Relaxed surfaces of RbLiN2O6 (Pc)

Miller indices refer to the conventional cell with roughly a = 7.1 Å, b = 12.3 Å, c = 7.3 Å, beta = 116.2°. A slab's termination, or an adsorbate's site, needn't be the most stable one. Unless it was free, the lattice is the bulk crystal's, which may come from another functional.

A (111) slab (12 Li, 24 N, 72 O and 12 Rb atoms), relaxed in r2SCAN with the first 45 atoms held:
120
Lattice="12.2391 0 0 -6.2049 12.8443 0 0 0 27.7033" pbc="T T F"
O 2.92 3.181 11.81
N 9.138 4.939 11.768
Li -3.523 7.774 11.779
Rb 2.592 7.888 11.819
N 2.265 4.221 12.043
O 5.514 1.713 12.198
N 6.363 0.876 12.528
O 8.961 5.966 12.485
O 7.57 1.199 12.621
O 10.524 1.033 12.727
O 0.428 1.315 12.652
O 2.777 5.132 12.718
Rb 5.694 4.492 12.757
Li -0.42 4.609 12.789
O -0.196 12.532 12.771
O 2.412 10.496 12.93
N -0.689 1.73 12.98
O -3.932 8.802 13.411
O -2.674 10.567 13.529
O -0.83 2.837 13.553
N -3.792 10.04 13.566
O 4.467 10.68 13.57
Rb 3.102 0.699 13.749
N 3.261 10.999 13.676
O -4.817 10.757 13.751
Li 8.958 0.87 13.919
O -0.176 5.7 14.395
N 0.002 6.952 14.384
O 1.173 7.41 14.406
O -0.962 7.721 14.363
O 2.906 11.842 14.549
O 4.2 7.544 14.567
Li 5.856 10.217 14.826
Rb 0 10.454 14.782
O 2.141 3.19 14.949
N 5.367 7.388 15.017
O 5.88 6.255 15.058
O 7.303 3.22 15.218
O 4.276 3.422 15.161
O 9.125 2.054 15.444
N 3.104 3.812 15.402
Li 2.682 6.647 15.413
O 6.022 8.378 15.413
Rb 8.797 6.761 15.453
N 8.469 3.094 15.677
O -2.442 6.83 7.613
O 7.683 6.83 8.149
N 8.821 6.3 8.182
Rb -3.216 9.484 8.288
O -1.017 2.755 8.411
O 8.965 5.232 8.83
N -0.09 2.185 9.031
O 1.073 2.682 8.987
O 6.423 3.277 9.009
Rb -0.326 5.359 9.108
O -3.944 12.086 9.138
O 4.345 2.669 9.206
N 5.24 3.505 9.372
Li 7.023 5.232 9.594
O -0.317 1.164 9.698
O 1.913 9.904 9.833
Rb 8.858 1.713 9.945
O 5.006 4.631 9.904
O 3.191 11.657 9.91
N 2.06 11.128 9.966
N -3.07 12.258 10.008
Li 2.599 2.187 10.121
O -2.109 11.45 10.091
O 1.051 11.876 10.15
O 5.268 8.48 10.639
O 7.375 9.013 10.627
O 3.055 0.372 10.81
N 6.449 8.156 10.752
O -1.952 8.403 10.795
O 6.794 6.971 11.029
Rb 5.802 11.621 11.076
Li -0.496 11.309 11.176
O 8.158 4.33 11.301
O -0.179 7.282 11.347
N -0.799 8.363 11.312
O -1.945 4.529 11.531
O 1.097 4.354 11.582
O -0.281 9.398 11.771
O 11.804 0.475 15.865
O 2.93 4.847 16.091
O -1.556 12.593 16.134
O 6.753 0.256 16.16
O 8.989 4.015 16.346
N -5.754 12.564 16.267
O 6.249 11.331 16.443
O 1.6 0.171 16.512
N 5.594 0.528 16.49
Li 5.709 3.382 16.479
Rb -0.348 3.479 16.489
O -0.81 6.531 17.115
O 2.29 7.718 17.082
O 5.314 1.54 17.161
N 2.531 8.942 17.227
O 3.686 9.386 17.25
Li -3.029 12.351 17.305
O 1.542 9.723 17.363
Rb 3.151 12.386 17.365
O -1.29 9.78 17.464
Li 0.086 8.321 17.661
O -3.048 8.525 17.684
N -2.503 9.637 17.737
O 6.441 4.368 17.922
N 6.427 5.618 18.081
O 5.383 6.265 18.065
O -3.192 10.641 18.074
O 7.546 6.188 18.271
Rb 6.401 8.957 18.344
O 10.329 2.06 18.411
Li 8.751 4.515 18.393
N -1.073 6.382 18.351
O -1.752 5.415 18.729
O -0.618 7.218 19.155
N 9.428 1.992 19.299
O 8.75 3.011 19.571
O 9.203 0.912 19.868

A (010) slab (4 Li, 8 N, 24 O and 4 Rb atoms), relaxed in r2SCAN with the first 18 atoms held:
40
Lattice="7.2785 0 0 3.1552 6.3979 0 0 0 27.856" pbc="T T F"
N 6.658 5.301 11.849
O 8.403 2.779 12.097
O 7.511 6.048 12.342
Li 5.051 2.965 12.392
O 3.169 3.379 12.462
Rb 0 -0.001 12.606
O 5.766 4.795 12.589
N 2.143 2.742 12.798
O 2.147 2.059 13.862
O 5.786 2.059 13.994
N 5.783 2.742 15.058
Rb 3.64 -0.001 15.25
O 9.405 4.795 15.267
O 6.808 3.379 15.394
Li 8.69 2.965 15.464
O 3.872 6.048 15.514
O 4.764 2.779 15.759
N 3.019 5.301 16.007
O 5.138 5.027 8.174
O 3.144 4.549 8.904
N 4.136 5.271 8.9
O 5.052 0.854 8.994
Li 6.229 6.324 9.243
Rb 8.096 2.872 9.28
O 4.204 6.304 9.646
N 4.699 1.509 9.991
O 3.477 1.576 10.276
O 6.674 5.014 10.631
O 5.553 2.08 10.718
O 1.914 2.08 17.138
O 3.035 5.014 17.225
O 7.116 1.576 17.58
N 1.06 1.509 17.865
O 7.843 6.304 18.21
Rb 4.456 2.872 18.576
Li 9.869 6.324 18.613
O 1.413 0.854 18.862
O 6.783 4.549 18.952
N 7.775 5.271 18.956
O 8.777 5.027 19.682

A (111) slab (12 Li, 24 N, 72 O and 12 Rb atoms), relaxed in r2SCAN with the first 45 atoms held:
120
Lattice="12.2391 0 0 -6.2049 12.8443 0 0 0 28.157" pbc="T T F"
O -0.691 2.84 11.584
N 0.158 2.003 11.914
Rb -0.511 5.619 12.143
Li 5.614 5.736 12.175
O -3.793 11.623 12.316
N 5.345 2.857 12.366
O 2.102 9.929 12.797
O 5.205 3.964 12.939
O 3.36 11.694 12.916
N 2.243 11.167 12.952
O -1.737 11.807 12.956
Rb 9.137 1.826 13.135
O 1.217 11.884 13.137
N -2.944 12.126 13.062
Li 2.753 1.997 13.305
O 5.072 8.848 13.749
O 5.858 6.827 13.781
N 6.036 8.079 13.77
O 7.208 8.537 13.793
O 2.906 0.124 13.935
O -2.004 8.671 13.954
Li -0.349 11.344 14.212
Rb 6.034 11.581 14.169
O 8.175 4.317 14.335
O -0.325 7.382 14.444
N -0.838 8.515 14.403
O -1.929 4.549 14.547
O 1.098 4.347 14.604
O 2.92 3.181 14.83
N 9.138 4.939 14.788
Li -3.523 7.774 14.799
Rb 2.592 7.888 14.839
O -0.183 9.505 14.8
N 2.265 4.221 15.063
O 5.514 1.713 15.218
N 6.363 0.876 15.548
O 8.961 5.966 15.505
O 7.57 1.199 15.642
O 10.524 1.033 15.747
O 0.428 1.315 15.672
O 2.777 5.132 15.738
Rb 5.694 4.492 15.777
Li -0.42 4.609 15.809
O -0.196 12.532 15.791
N -0.689 1.73 16
O 5.161 3.979 7.67
O 7.225 3.974 8.371
N 6.03 3.619 8.459
O 8.339 0.298 8.56
O 3.2 0.255 9.205
O -4.278 11.342 9.192
Rb 2.839 3.097 9.318
N -4.129 12.563 9.328
O 5.725 2.849 9.446
N 9.053 0.649 9.497
O 10.239 0.293 9.588
O 1.078 0.453 9.595
Rb -0.345 12.765 10.068
Li 7.619 3.117 10.158
O 0.921 10.034 10.2
O 8.562 1.4 10.417
O -1.226 9.81 10.42
Li 5.56 12.392 10.391
O 3.88 9.74 10.531
O 1.92 5.643 10.602
N -0.078 9.385 10.604
Rb -3.902 9.06 10.761
N 5.049 9.563 10.914
O 4.033 5.547 11.027
O 5.533 8.421 11.018
O 7.165 5.412 11.141
Li 2.251 8.835 11.135
N 2.911 6.045 11.235
O 0.133 8.297 11.211
O 5.774 10.569 11.196
O 9.015 4.314 11.294
N 8.351 5.347 11.54
O 1.37 2.343 12.017
O 4.328 2.156 12.137
O 6.471 2.436 12.072
O 2.777 6.966 12.103
O -0.189 0.827 12.202
O 8.871 6.304 12.159
O 4.023 10.089 16.507
Rb 3.226 0.509 16.623
O -0.822 2.832 16.607
O -3.823 8.692 16.557
N -3.688 9.928 16.731
O -2.57 10.445 16.81
O -4.723 10.649 16.842
Li 8.932 0.783 16.868
N 3.858 11.125 17.199
O 2.753 11.708 17.206
Li 5.828 9.835 17.358
O -0.387 5.543 17.562
Li 2.67 5.809 17.575
O 1.155 7.083 17.646
O 4.057 7.205 17.643
Rb 0.196 10.343 17.657
N -0.043 6.738 17.796
O 4.821 11.549 17.88
N 5.228 7.11 18.091
O 4.178 3.264 18.21
O -0.882 7.559 18.188
O 7.371 3.267 18.322
Rb 8.62 6.462 18.3
O 5.915 8.149 18.272
O 5.718 5.999 18.35
O 5.638 0.306 18.536
O 9.02 1.852 18.524
N 8.53 2.985 18.727
N 3.009 3.204 18.667
O 2.29 4.239 18.665
Li 5.761 2.273 18.83
O 2.549 2.136 19.103
Rb -0.323 2.926 19.32
O 9.197 3.849 19.331
N 5.936 0.155 19.775
O -0.11 11.876 20.243
O 6.064 1.201 20.461

A (101) slab (12 Li, 24 N, 72 O and 12 Rb atoms), relaxed in r2SCAN with the first 44 atoms held:
120
Lattice="12.2391 0 0 0 12.2678 0 0 0 27.146" pbc="T T F"
Rb 11.899 4.651 11.586
Li 5.785 4.772 11.582
Rb 6.205 10.946 11.755
O 11.719 1.831 11.875
Li 12.06 10.732 11.867
O 5.243 8.211 12.163
O 7.378 7.927 12.297
N 0.329 1.13 12.439
O 1.536 1.466 12.432
O 6.633 1.586 12.427
N 6.207 7.483 12.411
O 10.405 8.103 12.411
O 4.49 1.339 12.582
N 5.516 2.079 12.618
O 5.375 3.306 12.837
O 6.029 6.29 12.793
N 11.572 8.087 12.887
O 12.214 0.066 13.023
O 12.227 9.15 12.972
O 12.084 7.017 13.262
Li 8.887 7.496 13.484
Rb 2.763 7.616 13.489
Rb 9.307 1.322 13.657
Li 2.924 1.536 13.769
O 2.582 10.436 13.778
O 8.345 4.057 14.066
O 10.481 4.341 14.2
O 1.269 4.165 14.314
N 9.309 4.785 14.314
O 9.735 10.682 14.329
O 4.638 10.802 14.335
N 3.431 11.138 14.341
N 8.618 10.189 14.52
O 7.592 10.929 14.485
O 9.131 5.978 14.695
O 8.478 8.961 14.739
N 2.435 4.181 14.789
O 3.09 3.118 14.875
O 3.077 12.202 14.925
O 2.948 5.251 15.164
Rb 5.865 4.651 15.391
Li 11.989 4.772 15.387
Rb 0.171 10.946 15.56
Li 6.026 10.732 15.671
Rb 11.755 11.059 8.018
O 11.044 8.275 8.241
O 5.074 12.258 8.465
O 0.149 1.473 8.644
O 0.946 8.435 8.556
O 5.703 2.043 8.724
O 4.067 8.425 8.71
N 5.958 0.842 8.8
O 10.236 1.228 8.81
Li 4.698 10.43 8.832
N 11.259 1.987 8.861
N 12.064 7.923 8.87
O 11.139 3.187 9.102
N 5.251 8.109 9.067
O 7.064 0.424 9.226
O 6.073 9.067 9.194
O 5.582 6.95 9.264
Rb 8.688 7.398 9.715
Li 2.421 7.722 9.652
Rb 2.86 1.764 9.759
O 2.106 4.617 9.825
O 12.002 7.098 9.795
Li 8.621 1.462 9.952
O 3.42 10.985 10.226
O 8.626 10.187 10.28
N 3.08 5.105 10.422
O 7.335 4.241 10.565
O 4.101 4.415 10.627
N 2.37 10.412 10.619
O 10.669 10.819 10.582
O 1.302 11.068 10.618
N 9.432 11.022 10.704
O 3.038 6.298 10.84
O 2.392 9.23 10.991
O 9.032 3.011 11.129
N 8.484 4.132 11.055
O 9.026 12.081 11.244
O 9.096 5.149 11.45
O 5.717 1.823 15.741
O 1.411 7.865 16.097
O 11.518 8.204 16.088
N 6.651 1.172 16.248
O 7.817 1.631 16.212
O 10.905 1.571 16.209
N 0.239 7.454 16.263
O 4.587 7.628 16.273
O 0.82 1.481 16.36
N 12.009 2.126 16.43
O 0.052 6.252 16.629
O 6.259 8.981 16.576
O 12.037 3.355 16.728
O 6.42 0.067 16.8
N 5.677 7.923 16.811
Li 2.903 7.306 17.307
O 9.732 11.095 17.282
Li 9.304 1.541 17.438
Rb 3.501 1.042 17.503
Rb 9.025 8.244 17.504
O 6.233 7.091 17.593
O 3.978 10.408 17.638
N 2.853 10.016 18.016
O 1.874 10.794 17.996
O 7.359 4.217 18.171
O 4.424 4.389 18.244
O 9.371 3.416 18.331
N 8.582 4.374 18.442
O 2.707 8.834 18.433
N 3.204 4.588 18.512
Li 5.96 5.48 18.51
O 2.744 5.755 18.515
N 9.538 11.355 18.501
O 2.473 3.627 18.785
O 8.998 5.487 18.831
O 9.48 0.291 18.871
Rb 11.995 4.809 19.063
O 9.401 10.439 19.327

A (011) slab (8 Li, 16 N, 48 O and 8 Rb atoms), relaxed in r2SCAN with the first 27 atoms held:
80
Lattice="7.1336 0 0 -3.2193 13.8965 0 0 0 27.5449" pbc="T T F"
O 1.606 0.241 11.913
Rb 3.837 3.933 12.325
O 4.574 6.733 12.552
O 2.534 10.643 12.62
Rb -1.609 11.196 12.576
O 0.703 5.646 12.72
O 1.032 3.503 12.783
O 2.728 12.781 12.881
N 0.349 4.486 13.08
N 2.116 11.699 13.111
O -0.578 8.703 13.713
O 4.144 1.513 13.781
O -0.703 4.342 13.755
Rb 2.227 8.084 13.814
O 1.092 11.702 13.832
Rb 0 1.168 14.215
N -1.261 8.401 14.694
N 3.726 1.33 14.931
O 4.821 9.041 14.951
Li 5.788 5.572 15.149
O 2.702 1.927 15.337
O 3.931 4.991 15.348
O -1.327 12.614 15.276
O -0.907 7.455 15.455
Li 0.631 12.519 15.517
O 4.337 0.535 15.7
N -2.176 12.232 16.133
O -2.888 12.685 8.147
Rb -0.017 11.894 8.516
N 3.757 12.103 9.115
O 3.124 6.392 9.424
N 2.301 5.49 9.521
O 1.059 5.708 9.493
O 1.719 9.604 9.472
O 4.376 11.117 9.633
O 2.655 12.457 9.603
O 2.686 4.283 9.658
O -0.103 1.468 9.795
Li 1.328 2.958 9.903
Li 3.553 9.356 9.966
N 0.904 9.247 10.371
O -0.152 9.881 10.514
O 2.696 1.584 10.601
N 6.376 2.179 10.592
O -0.601 3.417 10.581
O -1.544 7.238 10.702
O 0.186 13.45 10.928
Li 0.208 6.541 10.982
O 1.181 8.273 11.1
Li 2.161 13.65 11.096
N 2.556 0.476 11.157
O 5.592 1.646 11.418
N 4.79 7.516 11.609
O 4.168 8.614 11.581
N 3.206 5.464 16.259
O 2.993 6.693 16.311
O 2.32 10.088 16.322
O 3.891 12.848 16.25
O -0.282 4.813 16.644
Li 4.139 9.425 16.721
O -1.935 11.222 16.837
O 0.339 2.741 16.932
Li 2.317 2.776 17.047
N -0.556 3.637 17.001
O 2.686 4.708 17.107
O 1.102 11.664 17.199
N 1.612 10.513 17.266
O 5.453 3.344 17.413
Rb 5.793 0.592 18.222
O 1.399 9.81 18.27
Rb 1.087 6.896 18.413
O 4.531 9.009 18.513
O 2.929 1.637 18.552
O 1.427 0.089 18.881
N 2.581 0.541 19.055
N 4.748 8.018 19.286
O 3.869 7.177 19.481
Rb -0.883 11.095 19.465
O 0.192 13.785 19.732
O -1.268 7.953 19.848
